Relaxed structures from a DFT study of these cases:
- BCl3 adsorbed on amorphous Si2N2O with 1.7 NH2, 3.4 OH and 3.4 NH per nm²
- the reaction O-H* + BCl3 → O-BCl2* + HCl on amorphous Si2N2O with 1.7 NH2, 3.4 OH and 3.4 NH per nm²
- the reaction N-H* + BCl3 → N-BCl2* + HCl on amorphous Si2N2O with 1.7 NH2, 3.4 OH and 3.4 NH per nm²

They can include metastable forms and reference structures, such as a clean host or a free molecule. Learned potentials proposed many of the starting structures, and made any amorphous part.

A slab (BCl3H24N38O18Si35), relaxed in r2SCAN+rVV10 with the first 43 atoms held:
119
Lattice="10.922 0 0 0.0679 10.7905 0 0 0 30" pbc="T T F"
H 0.708 9.594 6
H 10.115 7.177 6.79
N 0.896 10.101 6.853
H 7.609 5.787 6.981
H 4.85 7.588 7.139
H 3.106 3.447 7.18
H 0.412 4.178 7.151
H 6.426 8.573 7.281
H 3.903 5.499 7.486
H 7.761 3.693 7.649
O 9.733 1.228 7.785
H 4.053 0.94 7.923
N 7.094 8.241 7.956
Si 10.594 10.637 7.956
N 2.712 3.195 8.079
Si 4.576 6.609 8.206
Si 7.427 6.565 8.23
Si 10.137 7.73 8.165
N 9.49 9.339 8.226
N 7.232 0.273 8.261
Si 1.631 9.395 8.302
H 3.095 9.39 8.338
N 7.762 3.069 8.437
Si 1.142 3.917 8.402
H 6.286 0.528 8.525
Si 8.35 1.501 8.583
N 0.922 7.84 8.628
Si 3.59 1.934 8.909
Si 7.85 9.495 8.861
N 6.018 6.035 9.082
N 8.939 6.819 9.06
N 0.775 10.541 9.269
N 3.588 7.161 9.469
O 0.424 2.97 9.571
N 1.164 5.246 9.554
Si 1.85 6.815 9.665
O 4.874 2.335 9.835
O 2.588 1.441 10.069
Si 8.107 3.356 10.133
N 8.503 1.684 10.305
N 9.365 4.446 10.44
Si 9.002 6.091 10.548
Si 0.161 4.258 10.594
Si 1.456 0.443 10.608
N 7.642 9.652 10.601
Si 6.159 5.462 10.728
N 6.686 3.827 10.958
Si 7.755 0.535 11.241
Si 3.829 7.165 11.188
Si 5.563 2.562 11.289
O 10.322 6.584 11.337
N 2.098 7.246 11.349
O 2.449 10.035 11.267
N 7.521 6.309 11.393
O 4.79 5.876 11.496
N 0.413 1.046 11.865
N 6.255 1.1 11.951
N 0.13 9.099 12.028
O 4.393 8.36 12.132
Si 1.802 8.779 12.059
O 4.591 3.341 12.308
N 0.41 4.013 12.336
Si 7.953 9.217 12.308
N 8.786 10.73 12.515
Si 10.426 7.655 12.574
Si 10.455 10.606 12.649
Si 0.808 2.395 12.887
Si 8.01 6.448 13.025
N 8.822 7.934 12.978
N 2.434 2.2 13.319
Si 5.91 0.169 13.429
N 6.615 9.326 13.384
Si 3.655 3.342 13.598
Si 3.989 8.968 13.648
Si 10.758 5.082 13.717
N 2.317 8.672 13.704
N 4.302 10.676 13.738
N 8.975 5.157 13.766
N 0.336 6.771 13.764
O 3.156 4.787 14.099
O 10.711 10.428 14.242
O 10.906 2.105 14.294
N 6.869 6.459 14.296
Si 3.211 1.092 14.415
O 6.598 0.998 14.671
O 6.686 3.693 14.666
Si 6.45 8.136 14.702
Si 7.617 4.993 14.829
Si 1.4 7.708 14.805
N 4.33 2.394 14.897
N 4.783 8.212 14.947
Si 0.291 0.772 15.23
N 0.588 4.553 15.165
Si 5.983 2.349 15.318
H 0.375 3.603 15.438
H 4.274 7.467 15.415
N 1.992 0.63 15.51
Si 2.237 4.99 15.469
N 2.354 6.65 15.769
O 7.429 8.618 15.889
O 0.729 8.698 15.907
H 2.26 10.683 16.178
H 3.279 3.316 16.435
H 10.888 8.381 16.419
O 10.44 0.885 16.64
N 8.042 4.889 16.6
O 2.815 4.121 16.711
H 2.345 6.922 16.744
H 9.658 0.347 16.81
H 9.028 5.071 16.796
H 7.749 3.949 16.944
N 6.398 2.39 16.987
H 7.513 5.601 17.15
B 7.628 8.434 17.24
H 6.718 1.501 17.363
H 5.719 2.783 17.627
Cl 9.329 7.58 17.596
Cl 6.327 7.238 17.984
Cl 7.645 10.045 18.18

A slab (H24N38O18Si35), relaxed in r2SCAN+rVV10 with the first 43 atoms held:
115
Lattice="10.922 0 0 0.0679 10.7905 0 0 0 30" pbc="T T F"
H 0.708 9.594 6
H 10.115 7.177 6.79
N 0.896 10.101 6.853
H 7.609 5.787 6.981
H 4.85 7.588 7.139
H 3.106 3.447 7.18
H 0.412 4.178 7.151
H 6.426 8.573 7.281
H 3.903 5.499 7.486
H 7.761 3.693 7.649
O 9.733 1.228 7.785
H 4.053 0.94 7.923
N 7.094 8.241 7.956
Si 10.594 10.637 7.956
N 2.712 3.195 8.079
Si 4.576 6.609 8.206
Si 7.427 6.565 8.23
Si 10.137 7.73 8.165
N 9.49 9.339 8.226
N 7.232 0.273 8.261
Si 1.631 9.395 8.302
H 3.095 9.39 8.338
N 7.762 3.069 8.437
Si 1.142 3.917 8.402
H 6.286 0.528 8.525
Si 8.35 1.501 8.583
N 0.922 7.84 8.628
Si 3.59 1.934 8.909
Si 7.85 9.495 8.861
N 6.018 6.035 9.082
N 8.939 6.819 9.06
N 0.775 10.541 9.269
N 3.588 7.161 9.469
O 0.424 2.97 9.571
N 1.164 5.246 9.554
Si 1.85 6.815 9.665
O 4.874 2.335 9.835
O 2.588 1.441 10.069
Si 8.107 3.356 10.133
N 8.503 1.684 10.305
N 9.365 4.446 10.44
Si 9.002 6.091 10.548
Si 0.161 4.258 10.594
Si 1.458 0.44 10.608
N 7.651 9.656 10.614
Si 6.162 5.466 10.729
N 6.686 3.828 10.954
Si 3.834 7.178 11.188
Si 7.765 0.536 11.254
Si 5.567 2.564 11.289
O 10.336 6.606 11.291
N 2.103 7.256 11.347
O 2.45 10.036 11.271
N 7.522 6.309 11.387
O 4.795 5.891 11.498
N 0.43 1.041 11.884
N 6.265 1.106 11.965
O 4.39 8.376 12.141
Si 1.806 8.781 12.067
N 0.134 9.107 12.07
O 4.598 3.361 12.3
N 0.419 4.018 12.322
Si 7.957 9.213 12.329
N 8.798 10.73 12.535
Si 10.422 7.64 12.55
Si 10.465 10.613 12.677
Si 0.831 2.416 12.867
Si 7.997 6.415 13.03
N 8.824 7.914 12.973
N 2.45 2.229 13.326
N 6.637 9.343 13.434
Si 5.926 0.189 13.457
Si 3.677 3.375 13.6
Si 10.744 5.072 13.708
N 0.362 6.741 13.702
N 2.308 8.681 13.719
Si 3.986 8.98 13.66
N 8.98 5.154 13.755
N 4.312 10.69 13.759
O 3.171 4.822 14.1
O 10.903 2.146 14.264
N 6.869 6.455 14.29
O 10.725 10.467 14.304
Si 3.243 1.131 14.417
O 6.61 1.04 14.686
Si 6.445 8.103 14.718
Si 1.373 7.673 14.775
N 4.358 2.43 14.887
O 6.732 3.766 14.937
Si 7.713 5.064 14.987
N 4.772 8.213 14.951
Si 0.33 0.873 15.229
N 0.603 4.573 15.155
Si 6.004 2.375 15.396
H 4.243 7.469 15.4
N 2.014 0.678 15.52
H 0.328 3.685 15.542
Si 2.244 5.012 15.463
H 10.78 9.092 15.515
N 2.348 6.679 15.782
O 0.493 8.472 15.898
O 7.338 8.518 16.025
H 2.284 10.75 16.207
H 3.335 3.371 16.428
H 7.748 7.773 16.48
N 8.302 5.289 16.567
H 9.547 0.863 16.656
O 10.504 0.961 16.659
O 2.821 4.145 16.709
H 9.272 5.56 16.661
H 2.206 6.918 16.757
N 6.284 2.184 17.068
H 8.055 4.615 17.277
H 6.227 1.248 17.444
H 5.889 2.843 17.721
